Relaxed structures from a DFT study of these cases:
- bis(ethylcyclopentadienyl)ruthenium adsorbed on a full inhibitor layer of butanethiol (bound by BuSH + OH* → C4H9S* + H2O; 5.6 per nm²) on Cu2O(100) with 5.6 bridging OH per nm² (a model of copper's native oxide)
- the reaction [C4H9S]* + Ru(EtCp)2 → EtCp* + [C4H9S]Ru(EtCp) (Ru(EtCp)2 = bis(ethylcyclopentadienyl)ruthenium) at a full inhibitor layer of butanethiol (bound by BuSH + OH* → C4H9S* + H2O; 5.6 per nm²) on Cu2O(100) with 5.6 bridging OH per nm² (a model of copper's native oxide)
- bis(ethylcyclopentadienyl)ruthenium adsorbed on a full inhibitor layer of butanethiol (bound by BuSH + OH* → C4H9S* + H2O; 5.6 per nm²), less one molecule per cell, on Cu2O(100) with 5.6 bridging OH per nm² (a model of copper's native oxide)
- the reaction [C4H9S]* + Ru(EtCp)2 → EtCp* + [C4H9S]Ru(EtCp) (Ru(EtCp)2 = bis(ethylcyclopentadienyl)ruthenium) at a full inhibitor layer of butanethiol (bound by BuSH + OH* → C4H9S* + H2O; 5.6 per nm²), less one molecule per cell, on Cu2O(100) with 5.6 bridging OH per nm² (a model of copper's native oxide)

They can include metastable forms and reference structures, such as a clean host or a free molecule. Learned potentials proposed many of the starting structures, and made any amorphous part.

A slab (C46Cu64H98O32RuS8), relaxed in r2SCAN+rVV10 with the first 56 atoms held:
249
Lattice="11.9648 0 0 0 11.9648 0 0 0 35" pbc="T T F"
H 2.984 0.804 6.008
H 8.967 0.816 6.012
H 5.975 3.802 6.002
H 11.955 3.81 6.005
H 2.991 6.791 6.003
H 8.97 6.787 6
H 5.982 9.79 6.003
H 11.963 9.783 6.015
O 5.976 2.989 6.521
O 11.957 2.994 6.521
O 2.989 5.976 6.522
O 8.971 5.975 6.521
O 5.98 8.975 6.521
O 11.962 8.967 6.53
O 2.984 11.954 6.526
O 8.966 11.963 6.525
Cu 1.565 0.014 7.71
Cu 4.402 0.014 7.711
Cu 7.549 0.019 7.712
Cu 10.384 0.017 7.71
Cu 1.411 3.013 7.706
Cu 4.558 3.011 7.706
Cu 7.394 3.013 7.707
Cu 10.54 3.014 7.707
Cu 1.57 6.001 7.707
Cu 4.406 5.999 7.708
Cu 7.552 5.999 7.706
Cu 10.388 6.001 7.708
Cu 1.416 8.988 7.714
Cu 4.563 8.997 7.707
Cu 7.397 8.995 7.708
Cu 10.542 8.988 7.713
O 5.975 0.001 8.656
O 2.984 2.989 8.651
O 8.967 2.991 8.653
O 5.98 5.982 8.652
O 11.962 5.983 8.652
O 2.992 8.972 8.655
O 8.968 8.971 8.656
O 11.957 11.963 8.655
Cu 2.983 1.487 9.713
Cu 5.978 1.505 9.71
Cu 8.969 1.488 9.714
Cu 11.959 1.503 9.708
Cu 2.985 4.491 9.708
Cu 5.98 4.481 9.716
Cu 8.97 4.493 9.71
Cu 11.96 4.482 9.714
Cu 2.989 7.469 9.715
Cu 5.978 7.486 9.708
Cu 8.969 7.469 9.718
Cu 11.961 7.485 9.71
Cu 2.986 10.476 9.71
Cu 5.977 10.463 9.717
Cu 8.969 10.476 9.71
Cu 11.958 10.46 9.715
O 0 2.99 10.789
O 5.992 2.99 10.793
O 2.989 5.977 10.789
O 8.994 5.978 10.794
O 0.001 8.97 10.793
O 5.984 8.97 10.79
O 2.999 11.962 10.793
O 8.964 11.962 10.791
Cu 4.493 5.965 11.841
Cu 1.517 -0.001 11.876
Cu 7.494 0 11.889
Cu 1.496 2.977 11.852
Cu 4.512 2.978 11.878
Cu 7.487 2.988 11.859
Cu 10.494 2.993 11.886
Cu 1.52 5.982 11.887
Cu 7.512 5.97 11.875
Cu 10.487 5.977 11.864
Cu 1.496 8.981 11.857
Cu 4.508 8.985 11.88
Cu 7.479 8.955 11.855
Cu 10.491 8.963 11.885
Cu 4.493 11.963 11.862
Cu 10.461 11.959 11.852
O 5.985 0.001 12.925
O 2.995 2.959 12.902
O 8.982 2.991 12.917
O 0.014 5.982 12.926
O 5.992 5.952 12.891
O 8.974 8.944 12.91
O 2.993 9.002 12.908
O 11.962 11.96 12.896
Cu 3.16 1.392 13.9
Cu 9.111 1.405 13.89
Cu 0.19 1.539 13.917
Cu 6.177 1.559 13.931
Cu 0.167 4.393 13.893
Cu 6.158 4.384 13.888
Cu 3.19 4.52 13.897
Cu 9.17 4.544 13.931
Cu 3.182 7.411 13.857
Cu 9.154 7.374 13.9
Cu 6.15 7.509 13.903
Cu 0.179 7.551 13.921
Cu 0.152 10.39 13.887
Cu 6.142 10.374 13.886
Cu 3.184 10.548 13.931
Cu 9.139 10.506 13.912
S 3.658 0.008 15.443
S 0.643 2.978 15.417
S 6.648 2.998 15.432
S 3.66 5.986 15.366
S 9.644 5.978 15.435
S 6.615 8.949 15.4
S 0.643 8.995 15.418
S 9.578 11.952 15.41
H 10.304 2.758 16.143
H 1.359 5.782 16.101
H 4.32 8.724 16.15
H 7.276 11.713 16.136
H 4.35 2.779 16.174
H 7.351 5.751 16.189
H 10.315 8.763 16.173
H 1.364 11.74 16.191
C 8.206 0.021 16.641
C 11.238 3.016 16.65
C 2.294 6.055 16.598
C 5.256 8.998 16.644
C 2.297 0.057 16.685
C 5.282 3.063 16.67
C 8.285 6.036 16.68
C 11.25 9.046 16.664
H 2.215 7.101 16.902
H 2.208 1.101 16.992
H 8.119 1.062 16.959
H 5.197 4.11 16.965
H 11.162 4.055 16.978
H 8.199 7.082 16.98
H 5.174 10.041 16.955
H 11.162 10.091 16.969
H 11.554 1.052 17.445
H 2.61 4.111 17.445
H 5.612 1.127 17.53
H 8.627 4.098 17.529
H 5.591 7.05 17.476
H 11.6 7.105 17.5
H 8.522 10.031 17.463
H 2.642 10.078 17.516
C 11.516 2.083 17.812
C 2.578 5.153 17.782
C 5.555 8.089 17.821
C 11.56 8.145 17.843
C 8.498 11.069 17.813
C 5.573 2.17 17.861
C 8.588 5.139 17.866
C 2.6 11.116 17.863
H 0.539 2.307 18.233
H 3.57 5.386 18.188
H 6.549 8.326 18.219
H 0.592 8.388 18.232
H 9.496 11.293 18.206
H 6.565 2.412 18.264
H 9.582 5.383 18.261
H 3.594 11.357 18.261
H 9.473 2.004 18.477
H 0.544 5.078 18.468
H 3.528 7.992 18.53
H 6.475 10.988 18.537
H 3.541 2.077 18.555
H 6.563 5.029 18.58
H 9.541 8.032 18.572
H 0.573 11.019 18.57
C 10.461 2.207 18.906
C 1.533 5.316 18.878
C 4.519 8.236 18.931
C 7.471 11.222 18.93
C 4.528 2.331 18.96
C 7.552 5.29 18.976
C 10.533 8.288 18.961
C 1.565 11.251 18.975
H 7.434 0.307 19.242
H 4.472 3.386 19.25
H 1.488 6.368 19.179
H 4.468 9.286 19.236
H 1.518 0.33 19.304
H 10.429 3.246 19.255
H 7.489 6.344 19.268
H 10.475 9.339 19.263
H 10.728 0.236 19.78
H 1.831 3.39 19.838
H 4.863 0.421 19.943
H 4.857 6.311 19.883
H 10.893 6.37 19.923
H 1.882 9.304 19.887
H 7.81 9.29 19.868
H 7.918 3.381 19.953
C 10.71 1.284 20.09
C 1.798 4.452 20.1
C 4.806 7.37 20.15
C 7.764 10.347 20.142
C 4.808 1.483 20.194
C 7.851 4.443 20.206
C 10.841 7.431 20.182
C 1.848 10.358 20.175
H 11.669 1.498 20.567
H 2.756 4.707 20.562
H 5.762 7.639 20.607
H 11.803 7.708 20.623
H 2.812 10.605 20.627
H 8.725 10.611 20.593
H 5.759 1.762 20.656
H 8.805 4.732 20.658
H 9.934 1.392 20.852
H 4.022 1.608 20.944
H 1.017 4.583 20.851
H 4.028 7.486 20.909
H 1.081 10.477 20.944
H 6.994 10.46 20.909
H 7.074 4.558 20.966
H 10.075 7.549 20.952
H 10.914 3.715 21.851
H 2.045 2.813 22.262
C 1.365 2.094 22.694
H 2.591 0.219 22.782
C 11.251 3.66 22.896
C 1.654 0.722 22.968
H 11.956 4.485 23.031
C 0.014 2.367 23.091
C 0.482 0.134 23.534
C 11.44 1.144 23.607
H 4.154 2.531 23.617
H 9.285 3.091 23.623
H 9.595 4.824 23.666
C 10.052 3.845 23.816
H 0.377 11.073 23.852
H 10.441 1.007 23.99
H 5.42 3.72 23.986
C 4.691 3.035 24.423
Ru 1.177 1.751 24.826
H 3.238 4.591 24.77
H 10.351 3.758 24.863
H 5.246 2.275 24.978
C 3.718 3.782 25.329
C 2.649 2.919 25.925
H 0.937 4.345 26.135
H 4.278 4.263 26.142
H 3.627 0.915 26.169
C 2.759 1.541 26.306
C 1.33 3.35 26.288
C 1.521 1.129 26.888
C 0.635 2.25 26.876
H 11.587 2.262 27.248
H 1.296 0.146 27.269

A slab (C46Cu64H98O32RuS8), relaxed in r2SCAN+rVV10 with the first 56 atoms held:
249
Lattice="11.9648 0 0 0 11.9648 0 0 0 35" pbc="T T F"
H 2.984 0.804 6.008
H 8.967 0.816 6.012
H 5.975 3.802 6.002
H 11.955 3.81 6.005
H 2.991 6.791 6.003
H 8.97 6.787 6
H 5.982 9.79 6.003
H 11.963 9.783 6.015
O 5.976 2.989 6.521
O 11.957 2.994 6.521
O 2.989 5.976 6.522
O 8.971 5.975 6.521
O 5.98 8.975 6.521
O 11.962 8.967 6.53
O 2.984 11.954 6.526
O 8.966 11.963 6.525
Cu 1.565 0.014 7.71
Cu 4.402 0.014 7.711
Cu 7.549 0.019 7.712
Cu 10.384 0.017 7.71
Cu 1.411 3.013 7.706
Cu 4.558 3.011 7.706
Cu 7.394 3.013 7.707
Cu 10.54 3.014 7.707
Cu 1.57 6.001 7.707
Cu 4.406 5.999 7.708
Cu 7.552 5.999 7.706
Cu 10.388 6.001 7.708
Cu 1.416 8.988 7.714
Cu 4.563 8.997 7.707
Cu 7.397 8.995 7.708
Cu 10.542 8.988 7.713
O 5.975 0.001 8.656
O 2.984 2.989 8.651
O 8.967 2.991 8.653
O 5.98 5.982 8.652
O 11.962 5.983 8.652
O 2.992 8.972 8.655
O 8.968 8.971 8.656
O 11.957 11.963 8.655
Cu 2.983 1.487 9.713
Cu 5.978 1.505 9.71
Cu 8.969 1.488 9.714
Cu 11.959 1.503 9.708
Cu 2.985 4.491 9.708
Cu 5.98 4.481 9.716
Cu 8.97 4.493 9.71
Cu 11.96 4.482 9.714
Cu 2.989 7.469 9.715
Cu 5.978 7.486 9.708
Cu 8.969 7.469 9.718
Cu 11.961 7.485 9.71
Cu 2.986 10.476 9.71
Cu 5.977 10.463 9.717
Cu 8.969 10.476 9.71
Cu 11.958 10.46 9.715
O 0.012 2.99 10.789
O 5.976 2.991 10.792
O 2.997 5.977 10.79
O 8.974 5.978 10.793
O 0.004 8.97 10.793
O 5.996 8.97 10.791
O 2.993 11.962 10.791
O 8.974 11.962 10.791
Cu 7.475 2.987 11.85
Cu 1.505 8.97 11.849
Cu 1.518 0.008 11.88
Cu 10.471 0.004 11.853
Cu 1.504 2.988 11.861
Cu 4.505 2.992 11.888
Cu 10.494 2.991 11.87
Cu 1.518 5.974 11.876
Cu 4.49 5.985 11.859
Cu 7.497 5.989 11.883
Cu 10.471 5.972 11.855
Cu 4.516 8.974 11.875
Cu 7.49 8.973 11.86
Cu 10.494 8.976 11.885
Cu 4.486 11.958 11.858
Cu 7.496 11.963 11.879
O 0.003 0.019 12.906
O 2.996 2.989 12.923
O 8.977 2.988 12.894
O 0.005 5.964 12.906
O 5.986 5.997 12.915
O 3.002 8.979 12.903
O 8.984 8.983 12.918
O 5.984 11.959 12.909
Cu 3.154 1.413 13.908
Cu 9.157 1.424 13.891
Cu 0.183 1.571 13.925
Cu 6.166 1.552 13.914
Cu 0.175 4.397 13.901
Cu 6.15 4.415 13.888
Cu 9.151 4.542 13.909
Cu 3.184 4.55 13.926
Cu 3.164 7.409 13.895
Cu 9.137 7.4 13.894
Cu 0.198 7.526 13.902
Cu 6.184 7.555 13.922
Cu 0.19 10.404 13.877
Cu 6.174 10.395 13.904
Cu 3.165 10.537 13.917
Cu 9.162 10.548 13.919
S 3.635 -0.001 15.428
S 9.654 0.022 15.413
S 0.667 2.998 15.431
S 6.644 2.998 15.401
S 3.655 6 15.415
S 9.617 5.979 15.408
S 0.671 8.979 15.384
S 6.665 8.989 15.426
H 10.335 8.79 16.119
H 4.355 2.782 16.167
H 10.34 2.786 16.194
H 1.364 5.777 16.177
H 7.322 5.758 16.158
H 4.369 8.773 16.172
H 1.339 11.736 16.175
H 7.365 11.786 16.185
C 11.273 9.042 16.62
C 2.275 0.042 16.671
C 8.307 0.089 16.67
C 5.295 3.052 16.655
C 11.279 3.06 16.681
C 8.259 6.025 16.653
C 2.302 6.051 16.667
C 5.305 9.043 16.669
H 11.209 10.084 16.941
H 2.193 1.084 16.988
H 8.238 1.135 16.979
H 5.22 4.095 16.968
H 11.202 4.106 16.985
H 2.223 7.095 16.979
H 8.183 7.067 16.97
H 5.226 10.087 16.981
H 11.559 7.08 17.435
H 5.632 1.102 17.478
H 11.585 1.116 17.53
H 2.642 4.102 17.486
H 8.557 4.069 17.479
H 5.634 7.093 17.494
H 2.603 10.054 17.493
H 8.637 10.107 17.498
C 5.595 2.139 17.828
C 2.608 5.139 17.838
C 8.556 5.108 17.825
C 5.597 8.13 17.843
C 11.542 8.117 17.79
C 2.572 11.091 17.843
C 8.608 11.145 17.845
C 11.581 2.159 17.863
H 0.624 2.377 18.236
H 6.589 2.376 18.227
H 9.565 5.317 18.199
H 3.605 5.373 18.231
H 0.572 8.327 18.202
H 6.59 8.365 18.247
H 3.569 11.322 18.238
H 9.606 11.376 18.237
H 3.568 2.036 18.531
H 3.566 8.033 18.54
H 9.501 8.093 18.465
H 9.568 2.13 18.621
H 0.584 5.051 18.557
H 6.544 5.067 18.584
H 0.547 11.005 18.565
H 6.585 11.056 18.566
C 4.557 2.281 18.935
C 4.555 8.271 18.948
C 10.497 8.279 18.886
C 10.576 2.345 18.995
C 1.58 5.271 18.958
C 7.551 5.286 18.958
C 1.543 11.238 18.96
C 7.579 11.294 18.961
H 4.504 3.331 19.243
H 10.491 9.321 19.225
H 1.503 0.323 19.272
H 7.536 0.38 19.27
H 10.566 3.4 19.294
H 1.547 6.311 19.3
H 7.536 6.339 19.26
H 4.505 9.32 19.262
H 1.926 3.313 19.836
H 10.704 6.31 19.771
H 4.883 0.353 19.886
H 7.851 3.357 19.916
H 4.885 6.337 19.885
H 1.852 9.301 19.909
H 7.896 9.363 19.908
H 10.866 0.417 19.957
C 1.869 4.36 20.144
C 10.733 7.36 20.074
C 4.842 1.412 20.153
C 10.866 1.48 20.214
C 7.844 4.418 20.175
C 4.832 7.394 20.161
C 1.832 10.362 20.172
C 7.869 10.423 20.176
H 11.711 7.542 20.524
H 5.802 1.673 20.606
H 11.847 1.715 20.637
H 2.821 4.62 20.616
H 8.822 4.657 20.602
H 5.785 7.658 20.628
H 2.804 10.607 20.61
H 8.837 10.674 20.618
H 9.975 7.503 20.85
H 4.069 1.535 20.915
H 1.093 4.446 20.907
H 4.047 7.501 20.913
H 1.074 10.497 20.948
H 7.107 10.553 20.947
H 10.12 1.636 20.997
H 7.093 4.567 20.955
H 11.213 5.406 21.942
H 0.128 8.432 22.792
C 11.403 5.56 23.012
C 0.912 7.719 23.001
H 2.749 8.999 23.08
C 0.726 6.307 23.169
C 2.3 8.021 23.155
H 0.142 3.523 23.289
C 2.018 5.746 23.434
H 10.582 6.189 23.368
C 2.984 6.797 23.425
H 10.393 3.745 23.625
H 2.228 4.702 23.608
H 4.045 6.684 23.587
C 11.375 4.211 23.719
H 10.304 8.145 24.666
H 11.607 4.324 24.78
Ru 1.534 7.168 25.011
H 8.785 7.801 25.512
C 9.836 8.06 25.649
H 10.386 6.016 26.07
H 9.874 9.044 26.121
H 0.299 9.449 26.348
C 10.55 7.011 26.494
C 0.058 7.238 26.628
C 0.749 8.491 26.557
C 2.137 8.26 26.801
H 2.912 9.011 26.812
C 1.039 6.236 26.918
H 0.838 5.182 27.037
C 2.317 6.863 27.026
H 3.252 6.368 27.238
H 10.102 6.989 27.496

A slab (C46Cu64H98O32RuS8), relaxed in r2SCAN+rVV10 with the first 56 atoms held:
249
Lattice="11.9648 0 0 0 11.9648 0 0 0 35" pbc="T T F"
H 2.984 0.804 6.008
H 8.967 0.816 6.012
H 5.975 3.802 6.002
H 11.955 3.81 6.005
H 2.991 6.791 6.003
H 8.97 6.787 6
H 5.982 9.79 6.003
H 11.963 9.783 6.015
O 5.976 2.989 6.521
O 11.957 2.994 6.521
O 2.989 5.976 6.522
O 8.971 5.975 6.521
O 5.98 8.975 6.521
O 11.962 8.967 6.53
O 2.984 11.954 6.526
O 8.966 11.963 6.525
Cu 1.565 0.014 7.71
Cu 4.402 0.014 7.711
Cu 7.549 0.019 7.712
Cu 10.384 0.017 7.71
Cu 1.411 3.013 7.706
Cu 4.558 3.011 7.706
Cu 7.394 3.013 7.707
Cu 10.54 3.014 7.707
Cu 1.57 6.001 7.707
Cu 4.406 5.999 7.708
Cu 7.552 5.999 7.706
Cu 10.388 6.001 7.708
Cu 1.416 8.988 7.714
Cu 4.563 8.997 7.707
Cu 7.397 8.995 7.708
Cu 10.542 8.988 7.713
O 5.975 0.001 8.656
O 2.984 2.989 8.651
O 8.967 2.991 8.653
O 5.98 5.982 8.652
O 11.962 5.983 8.652
O 2.992 8.972 8.655
O 8.968 8.971 8.656
O 11.957 11.963 8.655
Cu 2.983 1.487 9.713
Cu 5.978 1.505 9.71
Cu 8.969 1.488 9.714
Cu 11.959 1.503 9.708
Cu 2.985 4.491 9.708
Cu 5.98 4.481 9.716
Cu 8.97 4.493 9.71
Cu 11.96 4.482 9.714
Cu 2.989 7.469 9.715
Cu 5.978 7.486 9.708
Cu 8.969 7.469 9.718
Cu 11.961 7.485 9.71
Cu 2.986 10.476 9.71
Cu 5.977 10.463 9.717
Cu 8.969 10.476 9.71
Cu 11.958 10.46 9.715
O 5.993 2.991 10.793
O 11.961 2.99 10.789
O 2.995 5.977 10.789
O 8.99 5.978 10.794
O 0.009 8.969 10.793
O 5.98 8.97 10.79
O 2.995 11.963 10.792
O 8.969 11.962 10.791
Cu 4.497 5.972 11.843
Cu 4.489 -0.001 11.86
Cu 1.493 2.976 11.851
Cu 4.509 2.977 11.873
Cu 7.489 2.985 11.858
Cu 10.49 2.988 11.885
Cu 1.522 5.98 11.884
Cu 7.509 5.976 11.877
Cu 10.485 5.977 11.86
Cu 1.504 8.982 11.859
Cu 4.507 8.987 11.883
Cu 7.477 8.963 11.851
Cu 10.492 8.967 11.875
Cu 1.514 11.962 11.875
Cu 7.495 11.963 11.883
Cu 10.467 11.955 11.851
O 5.984 0.001 12.916
O 2.993 2.96 12.898
O 8.981 2.983 12.919
O 0.014 5.982 12.919
O 5.992 5.971 12.899
O 2.997 9.009 12.917
O 8.976 8.961 12.9
O -0.001 11.958 12.901
Cu 3.169 1.406 13.909
Cu 9.145 1.401 13.895
Cu 0.16 1.545 13.919
Cu 6.182 1.554 13.926
Cu 0.161 4.398 13.894
Cu 6.177 4.398 13.885
Cu 3.195 4.519 13.894
Cu 9.159 4.547 13.921
Cu 3.188 7.415 13.864
Cu 9.159 7.392 13.888
Cu 0.199 7.545 13.919
Cu 6.149 7.531 13.911
Cu 0.179 10.393 13.896
Cu 6.152 10.387 13.893
Cu 9.15 10.511 13.917
Cu 3.172 10.56 13.94
S 3.658 0.02 15.45
S 0.627 2.982 15.417
S 6.678 2.997 15.411
S 3.678 5.982 15.359
S 9.641 5.99 15.415
S 0.678 8.987 15.413
S 6.626 8.969 15.409
S 9.631 11.948 15.41
H 1.382 5.802 16.114
H 4.395 2.792 16.196
H 10.29 2.781 16.158
H 7.345 5.792 16.168
H 4.33 8.764 16.164
H 10.353 8.77 16.182
H 7.34 11.745 16.179
H 1.363 11.783 16.21
C 2.327 6.042 16.608
C 8.284 0.039 16.666
C 2.304 0.084 16.699
C 11.228 3.041 16.656
C 5.338 3.069 16.673
C 8.284 6.061 16.659
C 5.27 9.029 16.656
C 11.296 9.032 16.67
H 2.274 7.081 16.942
H 2.233 1.129 17.011
H 8.219 1.081 16.986
H 5.266 4.117 16.972
H 11.158 4.084 16.971
H 8.211 7.108 16.961
H 5.198 10.073 16.968
H 11.224 10.072 16.995
H 2.618 4.07 17.393
H 5.657 1.129 17.529
H 11.506 1.084 17.488
H 8.588 4.118 17.513
H 5.575 7.077 17.486
H 11.625 7.072 17.469
H 8.598 10.046 17.483
H 2.624 10.099 17.53
C 11.51 2.124 17.831
C 2.607 5.101 17.762
C 8.57 5.161 17.845
C 5.564 8.116 17.83
C 11.601 8.105 17.83
C 8.578 11.083 17.835
C 5.645 2.174 17.859
C 2.598 11.138 17.876
H 0.553 2.326 18.212
H 6.651 2.399 18.236
H 3.607 5.306 18.163
H 9.569 5.385 18.239
H 0.638 8.328 18.219
H 6.568 8.334 18.214
H 9.577 11.303 18.229
H 3.596 11.365 18.272
H 0.577 5.064 18.474
H 3.627 2.14 18.596
H 9.492 2.109 18.578
H 6.543 5.111 18.555
H 9.582 8.017 18.57
H 3.544 8.078 18.571
H 6.553 11.013 18.554
H 0.571 11.066 18.589
C 1.58 5.246 18.878
C 10.5 2.31 18.959
C 4.63 2.357 18.982
C 7.538 5.345 18.952
C 10.583 8.241 18.958
C 4.549 8.288 18.956
C 7.55 11.236 18.952
C 1.566 11.292 18.989
H 1.578 6.285 19.228
H 7.505 6.402 19.236
H 7.519 0.319 19.269
H 1.532 0.377 19.301
H 4.615 3.412 19.28
H 10.499 3.362 19.267
H 4.537 9.337 19.269
H 10.551 9.285 19.288
H 1.768 3.268 19.757
H 4.914 0.431 19.947
H 10.765 0.37 19.9
H 4.794 6.345 19.9
H 10.88 6.287 19.867
H 7.86 9.294 19.879
H 1.864 9.355 19.93
H 7.838 3.436 19.951
C 1.842 4.318 20.053
C 10.887 7.343 20.149
C 10.777 1.429 20.17
C 4.906 1.493 20.205
C 7.805 4.502 20.19
C 4.826 7.405 20.166
C 1.843 10.413 20.202
C 7.831 10.351 20.159
H 2.848 4.471 20.449
H 11.758 1.648 20.598
H 5.878 1.733 20.645
H 8.763 4.766 20.646
H 5.816 7.608 20.584
H 11.878 7.559 20.558
H 8.795 10.597 20.611
H 2.811 10.655 20.65
H 1.141 4.497 20.869
H 7.027 4.652 20.943
H 7.062 10.472 20.926
H 4.146 1.646 20.975
H 10.035 1.586 20.956
H 10.157 7.48 20.951
H 4.092 7.578 20.956
H 1.078 10.546 20.971
H 10.984 4.271 21.754
H 2.304 6.383 21.988
H 4.358 5.005 22.107
H 1.045 2.71 22.634
H 3.355 3.697 22.738
C 11.213 4.043 22.786
H 0.19 7.845 22.807
C 4.193 4.356 22.97
H 9.243 5.966 22.973
C 1.998 6.532 23.013
H 5.089 3.746 23.1
H 7.974 3.779 23.085
C 0.318 3.217 23.251
C 0.874 7.306 23.445
H 7.079 5.1 23.848
C 7.98 4.486 23.917
C 10.484 4.529 23.92
C 9.24 5.355 23.881
Ru 0.578 5.234 24.037
C 3.901 5.17 24.223
C 2.637 5.972 24.169
H 4.737 5.858 24.409
C 0.255 3.18 24.678
H 9.234 6.049 24.727
H 7.931 3.911 24.844
C 0.808 7.229 24.869
C 11.112 3.986 25.089
H 3.855 4.51 25.095
H 0.932 2.647 25.33
C 1.889 6.406 25.312
H 0.064 7.696 25.496
H 10.802 4.17 26.108
H 2.11 6.142 26.336
